Relaxed structures from a DFT study of Y on Al's site at the 1/2⟨110⟩ edge dislocation in Al (Fm-3m)

They can include metastable forms and reference structures, such as a clean host or a free molecule. Learned potentials proposed many of the starting structures, and made any amorphous part.

The defect in the dipole's cell (Al743Y), relaxed in PBEsol with the first 502 atoms held:
744
Lattice="44.2214 0 0 0.0733 27.8419 2.4589 0 0 9.8355" pbc="T T T"
Al 5.705 1.381 0.748
Al 17.616 1.38 0.744
Al 8.663 1.494 0.717
Al 11.652 1.538 0.703
Al 14.649 1.497 0.713
Al 23.516 1.069 0.798
Al 44.054 1.094 0.795
Al 2.763 1.239 0.775
Al 20.571 1.227 0.774
Al 29.549 7.71 0.784
Al 32.38 7.662 0.786
Al 35.214 7.672 0.785
Al 38.047 7.735 0.78
Al 26.724 7.805 0.781
Al 40.875 7.838 0.775
Al 23.913 7.932 0.781
Al 43.688 7.966 0.775
Al 2.254 8.104 0.787
Al 21.132 8.079 0.795
Al 18.395 8.247 0.841
Al 4.997 8.258 0.827
Al 7.69 8.405 0.917
Al 15.707 8.394 0.939
Al 10.361 8.413 1.019
Al 13.035 8.398 1.031
Al 7.086 3.719 1.524
Al 16.238 3.718 1.517
Al 10.112 3.793 1.476
Al 13.195 3.79 1.47
Al 25.085 3.265 1.61
Al 42.499 3.298 1.605
Al 1.188 3.435 1.587
Al 22.164 3.411 1.589
Al 4.118 3.578 1.564
Al 19.221 3.568 1.561
Al 30.992 10.008 1.591
Al 33.796 9.988 1.591
Al 36.602 10.023 1.591
Al 28.193 10.083 1.593
Al 39.405 10.11 1.591
Al 25.406 10.202 1.598
Al 42.198 10.234 1.595
Al 0.751 10.38 1.605
Al 22.637 10.352 1.61
Al 3.505 10.539 1.625
Al 19.889 10.521 1.634
Al 22.864 17.443 1.628
Al 0.529 17.454 1.637
Al 3.306 17.599 1.646
Al 20.097 17.596 1.641
Al 6.101 17.719 1.649
Al 17.312 17.719 1.646
Al 8.904 17.8 1.65
Al 11.71 17.828 1.65
Al 14.514 17.8 1.649
Al 6.241 10.697 1.658
Al 17.155 10.689 1.668
Al 8.977 10.79 1.696
Al 11.7 10.8 1.716
Al 14.421 10.78 1.704
Al 11.655 6.036 2.095
Al 8.524 6.027 2.199
Al 14.783 6.018 2.173
Al 5.454 5.922 2.335
Al 17.883 5.912 2.322
Al 26.625 5.492 2.425
Al 40.967 5.527 2.42
Al 23.745 5.62 2.411
Al 43.842 5.652 2.407
Al 2.512 5.784 2.388
Al 20.845 5.761 2.386
Al 29.626 12.377 2.4
Al 37.968 12.394 2.403
Al 26.855 12.482 2.41
Al 40.745 12.508 2.413
Al 24.095 12.63 2.425
Al 43.51 12.657 2.426
Al 2.047 12.819 2.445
Al 21.346 12.799 2.448
Al 1.468 26.739 2.443
Al 22.008 26.727 2.445
Al 4.394 26.88 2.424
Al 19.069 26.879 2.423
Al 7.321 27.003 2.404
Al 16.133 27.007 2.401
Al 4.802 12.976 2.467
Al 18.598 12.964 2.473
Al 7.563 13.094 2.491
Al 10.326 13.146 2.512
Al 13.083 13.143 2.515
Al 15.841 13.085 2.497
Al 1.818 19.867 2.466
Al 21.592 19.866 2.459
Al 4.633 19.992 2.464
Al 18.784 19.995 2.46
Al 7.463 20.091 2.46
Al 10.297 20.148 2.455
Al 13.13 20.15 2.454
Al 15.961 20.096 2.456
Al 22.045 1.147 3.245
Al 1.297 1.166 3.244
Al 4.233 1.311 3.221
Al 19.095 1.305 3.219
Al 7.181 1.444 3.191
Al 16.135 1.446 3.186
Al 10.153 1.526 3.166
Al 13.155 1.528 3.164
Al 30.964 7.679 3.245
Al 33.797 7.66 3.245
Al 36.631 7.697 3.241
Al 28.135 7.753 3.241
Al 39.463 7.782 3.236
Al 25.316 7.866 3.239
Al 42.284 7.9 3.233
Al 0.865 8.034 3.237
Al 22.517 8.003 3.244
Al 25.527 14.91 3.235
Al 42.077 14.936 3.246
Al 3.632 8.179 3.261
Al 19.757 8.16 3.271
Al 6.349 8.34 3.325
Al 17.047 8.333 3.343
Al 0.611 15.098 3.266
Al 22.78 15.08 3.26
Al 20.027 15.244 3.281
Al 3.373 15.255 3.282
Al 6.145 15.385 3.292
Al 17.263 15.379 3.293
Al 8.927 15.467 3.3
Al 11.709 15.494 3.305
Al 14.488 15.464 3.302
Al 3.112 22.243 3.283
Al 20.329 22.245 3.282
Al 5.983 22.359 3.272
Al 8.851 22.444 3.263
Al 14.583 22.448 3.261
Al 17.453 22.364 3.269
Al 11.717 22.477 3.258
Al 9.027 8.428 3.433
Al 11.697 8.394 3.499
Al 14.37 8.41 3.452
Al 11.652 3.796 3.923
Al 2.65 3.506 4.036
Al 20.697 3.488 4.035
Al 17.735 3.647 4
Al 5.596 3.651 4.005
Al 8.59 3.769 3.958
Al 14.726 3.768 3.95
Al 32.394 9.991 4.05
Al 35.199 9.999 4.049
Al 38.005 10.061 4.05
Al 23.627 3.337 4.059
Al 43.952 3.366 4.055
Al 29.592 10.04 4.051
Al 26.798 10.138 4.054
Al 40.803 10.168 4.051
Al 24.019 10.274 4.062
Al 43.587 10.305 4.057
Al 21.261 10.434 4.079
Al 2.13 10.458 4.072
Al 4.874 10.62 4.099
Al 18.521 10.609 4.109
Al 15.787 10.747 4.146
Al 7.609 10.757 4.136
Al 24.239 17.359 4.075
Al 1.915 17.529 4.102
Al 21.483 17.522 4.095
Al 4.702 17.663 4.107
Al 18.706 17.662 4.103
Al 7.502 17.765 4.108
Al 10.307 17.821 4.109
Al 13.113 17.821 4.108
Al 15.914 17.766 4.107
Al 1.567 24.467 4.101
Al 21.895 24.46 4.102
Al 4.472 24.598 4.084
Al 18.979 24.6 4.082
Al 7.372 24.71 4.068
Al 16.072 24.715 4.065
Al 10.271 24.779 4.057
Al 13.17 24.782 4.056
Al 10.341 10.801 4.169
Al 13.059 10.794 4.173
Al 10.096 6.039 4.586
Al 13.213 6.032 4.57
Al 6.968 5.985 4.738
Al 16.353 5.978 4.715
Al 19.376 5.836 4.822
Al 3.973 5.853 4.828
Al 11.724 27.094 4.846
Al 25.187 5.554 4.878
Al 42.403 5.588 4.873
Al 1.063 5.718 4.858
Al 22.299 5.689 4.859
Al 31.015 12.344 4.855
Al 28.239 12.423 4.863
Al 36.577 12.356 4.858
Al 39.358 12.445 4.867
Al 25.473 12.552 4.875
Al 42.129 12.58 4.878
Al 0.669 12.738 4.894
Al 22.72 12.714 4.894
Al 3.424 12.899 4.914
Al 19.973 12.884 4.919
Al 6.181 13.042 4.938
Al 17.221 13.032 4.944
Al 0.419 19.799 4.922
Al 22.986 19.793 4.912
Al 3.223 19.931 4.925
Al 20.191 19.933 4.919
Al 6.047 20.046 4.921
Al 17.374 20.05 4.917
Al 8.88 20.126 4.916
Al 14.546 20.129 4.914
Al 11.713 20.156 4.913
Al 2.931 26.811 4.892
Al 20.538 26.804 4.893
Al 5.857 26.946 4.872
Al 17.601 26.947 4.871
Al 8.787 27.05 4.854
Al 14.664 27.054 4.852
Al 8.945 13.128 4.961
Al 14.462 13.121 4.967
Al 11.705 13.151 4.976
Al 8.663 1.494 5.635
Al 11.652 1.538 5.621
Al 14.649 1.497 5.631
Al 23.516 1.069 5.716
Al 44.054 1.094 5.713
Al 2.763 1.239 5.692
Al 20.571 1.227 5.692
Al 5.705 1.381 5.666
Al 17.616 1.38 5.662
Al 29.549 7.71 5.702
Al 32.38 7.662 5.704
Al 35.214 7.672 5.702
Al 38.047 7.735 5.698
Al 26.724 7.805 5.698
Al 40.875 7.838 5.693
Al 23.913 7.932 5.698
Al 43.688 7.966 5.693
Al 2.254 8.104 5.704
Al 21.132 8.079 5.712
Al 4.997 8.258 5.745
Al 24.154 14.994 5.707
Al 43.454 15.017 5.716
Al 1.99 15.178 5.734
Al 21.405 15.164 5.73
Al 4.758 15.325 5.746
Al 18.647 15.317 5.747
Al 1.674 22.179 5.749
Al 21.772 22.178 5.749
Al 4.548 22.304 5.736
Al 18.89 22.308 5.734
Al 7.418 22.407 5.726
Al 16.018 22.412 5.723
Al 10.284 22.468 5.719
Al 13.15 22.47 5.718
Al 18.395 8.247 5.759
Al 7.69 8.405 5.835
Al 7.536 15.433 5.756
Al 15.876 15.428 5.757
Al 10.318 15.488 5.762
Al 13.099 15.486 5.763
Al 10.361 8.413 5.937
Al 13.035 8.397 5.948
Al 15.707 8.394 5.856
Al 7.086 3.719 6.442
Al 16.238 3.718 6.435
Al 10.112 3.792 6.393
Al 13.195 3.789 6.388
Al 25.085 3.265 6.528
Al 42.499 3.298 6.522
Al 1.188 3.435 6.505
Al 22.164 3.411 6.507
Al 4.118 3.578 6.481
Al 19.221 3.568 6.479
Al 30.992 10.008 6.509
Al 33.796 9.988 6.508
Al 36.602 10.023 6.508
Al 28.193 10.083 6.511
Al 39.405 10.11 6.509
Al 25.406 10.202 6.516
Al 42.198 10.234 6.512
Al 0.751 10.38 6.522
Al 22.637 10.352 6.528
Al 3.505 10.539 6.543
Al 22.864 17.443 6.545
Al 20.435 24.532 6.55
Al 5.922 24.658 6.534
Al 17.525 24.662 6.532
Al 8.822 24.752 6.52
Al 11.72 24.79 6.514
Al 14.621 24.756 6.518
Al 19.889 10.521 6.552
Al 6.241 10.697 6.576
Al 17.155 10.689 6.586
Al 8.977 10.79 6.614
Al 11.7 10.8 6.634
Al 14.421 10.78 6.622
Al 0.529 17.454 6.555
Al 3.306 17.599 6.564
Al 20.097 17.596 6.559
Al 6.101 17.719 6.567
Al 17.312 17.719 6.564
Al 8.904 17.8 6.567
Al 11.71 17.828 6.567
Al 14.514 17.8 6.566
Al 3.02 24.534 6.551
Al 11.655 6.036 7.013
Al 8.525 6.027 7.116
Al 14.782 6.018 7.09
Al 17.883 5.912 7.24
Al 26.625 5.492 7.343
Al 40.967 5.527 7.338
Al 23.745 5.62 7.328
Al 43.842 5.652 7.325
Al 2.512 5.784 7.306
Al 20.845 5.761 7.304
Al 5.454 5.922 7.253
Al 29.626 12.377 7.318
Al 37.968 12.394 7.321
Al 26.855 12.481 7.327
Al 40.745 12.508 7.331
Al 24.095 12.63 7.343
Al 43.51 12.657 7.344
Al 4.394 26.88 7.342
Al 19.069 26.879 7.341
Al 7.321 27.003 7.321
Al 16.133 27.007 7.319
Al 10.255 27.081 7.307
Al 13.195 27.084 7.307
Al 2.047 12.819 7.362
Al 21.346 12.799 7.365
Al 4.802 12.976 7.385
Al 18.598 12.964 7.391
Al 7.563 13.094 7.408
Al 10.326 13.146 7.43
Al 13.083 13.143 7.433
Al 15.841 13.085 7.415
Al 1.818 19.867 7.383
Al 21.592 19.866 7.376
Al 4.633 19.992 7.382
Al 18.784 19.995 7.377
Al 7.463 20.091 7.377
Al 10.297 20.148 7.373
Al 13.13 20.15 7.372
Al 15.961 20.096 7.374
Al 1.468 26.739 7.361
Al 22.008 26.727 7.363
Al 4.233 1.311 8.139
Al 19.095 1.305 8.136
Al 7.181 1.444 8.108
Al 16.135 1.446 8.104
Al 10.153 1.526 8.083
Al 13.154 1.528 8.081
Al 22.045 1.147 8.163
Al 1.297 1.166 8.161
Al 30.964 7.68 8.162
Al 33.797 7.66 8.162
Al 36.631 7.697 8.159
Al 28.135 7.753 8.158
Al 39.463 7.782 8.153
Al 25.316 7.866 8.156
Al 42.284 7.9 8.15
Al 0.865 8.034 8.155
Al 22.518 8.003 8.161
Al 3.632 8.179 8.178
Al 19.757 8.159 8.188
Al 6.349 8.34 8.242
Al 25.527 14.91 8.153
Al 42.077 14.936 8.164
Al 0.611 15.098 8.184
Al 22.78 15.08 8.178
Al 20.027 15.244 8.198
Al 3.373 15.255 8.199
Al 6.145 15.385 8.21
Al 17.263 15.379 8.211
Al 8.927 15.467 8.218
Al 11.709 15.494 8.223
Al 14.488 15.464 8.22
Al 3.112 22.243 8.201
Al 20.329 22.245 8.2
Al 5.983 22.359 8.19
Al 8.851 22.444 8.18
Al 14.583 22.448 8.178
Al 17.453 22.364 8.187
Al 11.717 22.477 8.176
Al 17.047 8.334 8.26
Al 9.026 8.428 8.35
Al 11.697 8.394 8.416
Al 14.37 8.41 8.369
Al 11.652 3.796 8.841
Al 17.735 3.647 8.917
Al 5.597 3.651 8.922
Al 8.59 3.769 8.875
Al 14.726 3.768 8.867
Al 23.627 3.337 8.976
Al 43.952 3.366 8.972
Al 2.649 3.506 8.953
Al 20.697 3.488 8.953
Al 29.592 10.04 8.968
Al 32.394 9.991 8.967
Al 35.199 9.999 8.967
Al 26.798 10.138 8.971
Al 38.005 10.061 8.967
Al 40.803 10.168 8.969
Al 24.019 10.274 8.979
Al 43.587 10.305 8.975
Al 21.261 10.434 8.996
Al 2.13 10.458 8.99
Al 4.874 10.62 9.017
Al 18.522 10.609 9.026
Al 24.239 17.359 8.993
Al 1.915 17.529 9.019
Al 21.483 17.522 9.012
Al 4.702 17.663 9.024
Al 18.706 17.662 9.021
Al 7.502 17.765 9.025
Al 10.307 17.821 9.026
Al 13.113 17.821 9.025
Al 15.914 17.766 9.024
Al 1.567 24.467 9.018
Al 21.895 24.46 9.019
Al 4.472 24.598 9.001
Al 18.979 24.6 8.999
Al 7.372 24.71 8.985
Al 16.072 24.715 8.983
Al 10.271 24.779 8.975
Al 13.17 24.782 8.974
Al 15.787 10.747 9.063
Al 7.609 10.757 9.053
Al 10.341 10.801 9.086
Al 13.059 10.794 9.09
Al 10.095 6.039 9.503
Al 13.213 6.032 9.488
Al 16.352 5.978 9.631
Al 19.376 5.836 9.739
Al 3.973 5.853 9.745
Al 6.968 5.985 9.654
Al 25.187 5.554 9.795
Al 42.403 5.588 9.79
Al 1.063 5.718 9.775
Al 22.299 5.689 9.777
Al 31.015 12.344 9.772
Al 28.239 12.423 9.78
Al 36.577 12.356 9.776
Al 39.358 12.445 9.784
Al 25.473 12.552 9.792
Al 42.129 12.58 9.795
Al 0.669 12.738 9.811
Al 22.72 12.714 9.812
Al 3.424 12.899 9.832
Al 19.973 12.884 9.837
Al 0.419 19.799 9.839
Al 22.986 19.793 9.829
Al 3.223 19.932 9.842
Al 20.191 19.933 9.836
Al 6.047 20.046 9.838
Al 17.374 20.05 9.834
Al 8.88 20.126 9.833
Al 14.546 20.129 9.831
Al 11.713 20.156 9.83
Al 2.931 26.811 9.81
Al 20.538 26.804 9.81
Al 5.857 26.946 9.79
Al 17.601 26.948 9.788
Al 8.787 27.05 9.771
Al 11.724 27.094 9.764
Al 14.664 27.054 9.77
Al 6.181 13.042 9.855
Al 17.221 13.032 9.861
Al 8.945 13.128 9.878
Al 14.462 13.122 9.884
Al 11.705 13.151 9.893
Al 24.154 14.994 10.624
Al 43.454 15.017 10.633
Al 21.405 15.164 10.648
Al 7.418 22.407 10.643
Al 16.018 22.412 10.64
Al 10.284 22.468 10.636
Al 13.15 22.47 10.635
Al 1.99 15.178 10.651
Al 4.758 15.325 10.664
Al 18.647 15.317 10.664
Al 7.536 15.433 10.673
Al 15.876 15.428 10.674
Al 10.318 15.488 10.68
Al 13.099 15.486 10.681
Al 1.674 22.179 10.666
Al 21.772 22.178 10.667
Al 4.548 22.304 10.654
Al 18.89 22.308 10.651
Al 17.525 24.662 11.449
Al 8.822 24.751 11.437
Al 11.72 24.79 11.431
Al 14.621 24.756 11.435
Al 3.02 24.534 11.468
Al 20.435 24.532 11.468
Al 5.922 24.658 11.452
Al 10.255 27.081 12.225
Al 13.195 27.084 12.224
Al 32.33 0.664 0.816
Al 35.249 0.676 0.815
Al 29.381 0.801 0.809
Al 38.204 0.83 0.811
Al 26.444 0.941 0.81
Al 41.133 0.968 0.806
Al 33.805 16.939 1.534
Al 30.91 3.033 1.622
Al 33.795 2.987 1.628
Al 28 3.146 1.617
Al 36.68 3.053 1.62
Al 39.591 3.177 1.613
Al 31.07 16.981 1.56
Al 36.538 16.988 1.574
Al 28.345 17.124 1.588
Al 39.264 17.144 1.604
Al 25.612 17.278 1.611
Al 41.998 17.297 1.625
Al 32.5 19.251 2.292
Al 35.117 19.256 2.308
Al 32.369 5.333 2.433
Al 35.224 5.343 2.43
Al 29.504 5.391 2.427
Al 38.09 5.416 2.424
Al 32.403 12.316 2.399
Al 35.19 12.322 2.401
Al 29.832 19.398 2.39
Al 37.788 19.418 2.411
Al 27.124 19.562 2.429
Al 40.498 19.582 2.448
Al 24.373 19.709 2.448
Al 43.254 19.722 2.461
Al 33.853 26.135 2.454
Al 30.834 26.294 2.467
Al 36.9 26.328 2.472
Al 27.854 26.457 2.473
Al 39.857 26.48 2.469
Al 24.931 26.588 2.458
Al 42.777 26.61 2.455
Al 33.799 14.628 3.196
Al 31.041 14.677 3.21
Al 36.557 14.688 3.219
Al 28.277 14.769 3.223
Al 39.324 14.788 3.233
Al 31.646 21.625 3.246
Al 30.862 0.729 3.272
Al 33.792 0.656 3.294
Al 36.721 0.75 3.268
Al 27.915 0.867 3.269
Al 39.665 0.895 3.267
Al 24.976 1.007 3.263
Al 42.596 1.034 3.26
Al 36.033 21.622 3.273
Al 26.023 21.964 3.3
Al 41.645 21.983 3.301
Al 0.263 22.113 3.293
Al 23.183 22.104 3.293
Al 28.88 21.827 3.373
Al 38.806 21.85 3.355
Al 29.718 17.044 4.033
Al 32.463 16.974 4.017
Al 35.143 16.981 4.027
Al 37.89 17.064 4.05
Al 32.353 3.003 4.085
Al 35.237 3.015 4.083
Al 29.456 3.086 4.074
Al 38.133 3.111 4.069
Al 26.542 3.208 4.071
Al 41.043 3.239 4.066
Al 26.985 17.199 4.059
Al 40.622 17.224 4.075
Al 43.371 17.375 4.092
Y 33.838 23.543 4.144
Al 37.023 24.041 4.149
Al 27.68 24.187 4.13
Al 40.013 24.212 4.129
Al 24.785 24.324 4.113
Al 42.902 24.341 4.111
Al 30.68 24.025 4.154
Al 33.808 20.278 4.561
Al 31.228 19.297 4.794
Al 36.388 19.308 4.817
Al 33.796 5.331 4.89
Al 28.067 5.441 4.885
Al 30.937 5.355 4.89
Al 36.657 5.373 4.886
Al 39.526 5.47 4.88
Al 33.796 12.309 4.862
Al 28.506 19.476 4.865
Al 39.112 19.504 4.891
Al 25.759 19.633 4.897
Al 41.863 19.653 4.915
Al 32.361 26.197 4.942
Al 35.353 26.207 4.928
Al 29.357 26.366 4.924
Al 38.359 26.39 4.924
Al 26.391 26.522 4.929
Al 41.318 26.546 4.924
Al 23.467 26.66 4.912
Al 44.234 26.676 4.909
Al 32.335 0.683 5.746
Al 35.252 0.703 5.746
Al 29.374 0.81 5.731
Al 38.207 0.835 5.726
Al 26.445 0.935 5.72
Al 41.133 0.965 5.718
Al 29.66 14.718 5.676
Al 32.421 14.654 5.668
Al 35.176 14.661 5.672
Al 37.94 14.732 5.684
Al 26.903 14.837 5.686
Al 40.7 14.86 5.697
Al 27.497 21.884 5.776
Al 40.178 21.91 5.776
Al 24.625 22.034 5.757
Al 43.046 22.048 5.756
Al 30.619 21.737 5.912
Al 37.174 21.748 5.862
Al 30.908 3.037 6.54
Al 33.795 3 6.55
Al 27.995 3.15 6.533
Al 36.684 3.059 6.536
Al 39.593 3.179 6.528
Al 31.091 17.018 6.486
Al 36.516 17.024 6.497
Al 28.351 17.119 6.505
Al 33.796 17.05 6.453
Al 39.254 17.144 6.521
Al 25.614 17.274 6.526
Al 41.995 17.295 6.542
Al 29.182 24.074 6.562
Al 38.524 24.112 6.568
Al 26.24 24.25 6.579
Al 41.455 24.272 6.577
Al 0.125 24.403 6.562
Al 23.338 24.391 6.563
Al 33.843 21.887 6.686
Al 32.131 23.995 6.745
Al 35.61 23.988 6.691
Al 35.111 19.414 7.188
Al 32.479 19.473 7.187
Al 35.226 5.341 7.349
Al 29.504 5.391 7.347
Al 38.091 5.417 7.342
Al 32.405 12.321 7.318
Al 35.186 12.327 7.32
Al 29.816 19.392 7.289
Al 37.786 19.421 7.322
Al 27.116 19.553 7.343
Al 32.368 5.331 7.351
Al 40.5 19.578 7.362
Al 24.373 19.711 7.365
Al 43.253 19.724 7.377
Al 33.878 26.172 7.406
Al 30.819 26.32 7.406
Al 36.893 26.339 7.398
Al 27.88 26.434 7.375
Al 39.837 26.464 7.373
Al 24.929 26.587 7.377
Al 42.777 26.609 7.374
Al 31.038 14.68 8.127
Al 33.798 14.659 8.112
Al 36.56 14.688 8.134
Al 28.278 14.77 8.137
Al 39.323 14.789 8.147
Al 30.854 0.735 8.188
Al 33.789 0.659 8.205
Al 36.733 0.765 8.191
Al 27.899 0.879 8.186
Al 39.679 0.907 8.184
Al 24.975 1.006 8.18
Al 42.598 1.033 8.177
Al 28.936 21.816 8.218
Al 38.753 21.844 8.224
Al 26.048 21.964 8.22
Al 41.625 21.982 8.219
Al 0.261 22.113 8.206
Al 23.183 22.104 8.204
Al 35.769 21.729 8.554
Al 32.142 21.777 8.777
Al 32.45 17.005 8.922
Al 35.156 17.003 8.93
Al 32.355 3.001 9.005
Al 35.234 3.011 9.003
Al 29.453 3.087 8.995
Al 38.138 3.114 8.992
Al 26.541 3.211 8.991
Al 41.046 3.242 8.985
Al 29.712 17.049 8.953
Al 37.895 17.065 8.966
Al 26.981 17.196 8.975
Al 40.627 17.219 8.991
Al 43.372 17.375 9.008
Al 27.694 24.179 9.039
Al 39.999 24.205 9.037
Al 24.778 24.322 9.028
Al 42.909 24.34 9.028
Al 33.954 23.885 9.092
Al 30.574 24.041 9.06
Al 37.106 24.078 9.067
Al 31.152 19.331 9.708
Al 36.46 19.328 9.742
Al 33.809 19.467 9.661
Al 33.796 5.325 9.81
Al 28.066 5.44 9.804
Al 30.938 5.352 9.807
Al 36.655 5.37 9.804
Al 39.528 5.47 9.8
Al 33.796 12.311 9.774
Al 28.474 19.485 9.788
Al 39.144 19.506 9.808
Al 25.751 19.636 9.817
Al 41.872 19.655 9.832
Al 32.346 26.208 9.841
Al 38.395 26.416 9.849
Al 26.393 26.519 9.836
Al 41.317 26.544 9.833
Al 23.463 26.659 9.831
Al 44.239 26.677 9.829
Al 35.394 26.251 9.861
Al 29.322 26.388 9.856
Al 32.416 14.642 10.569
Al 35.182 14.645 10.574
Al 29.652 14.707 10.591
Al 37.948 14.721 10.601
Al 26.901 14.838 10.605
Al 40.701 14.86 10.616
Al 30.244 21.736 10.712
Al 37.397 21.757 10.715
Al 27.457 21.904 10.694
Al 40.204 21.925 10.689
Al 24.605 22.033 10.667
Al 43.059 22.048 10.67
Al 33.894 21.764 11.194
Al 32.109 23.909 11.407
Al 35.614 23.953 11.455
Al 29.153 24.125 11.541
Al 38.545 24.144 11.532
Al 26.227 24.255 11.49
Al 41.462 24.274 11.489
Al 0.128 24.405 11.483
Al 23.336 24.394 11.485
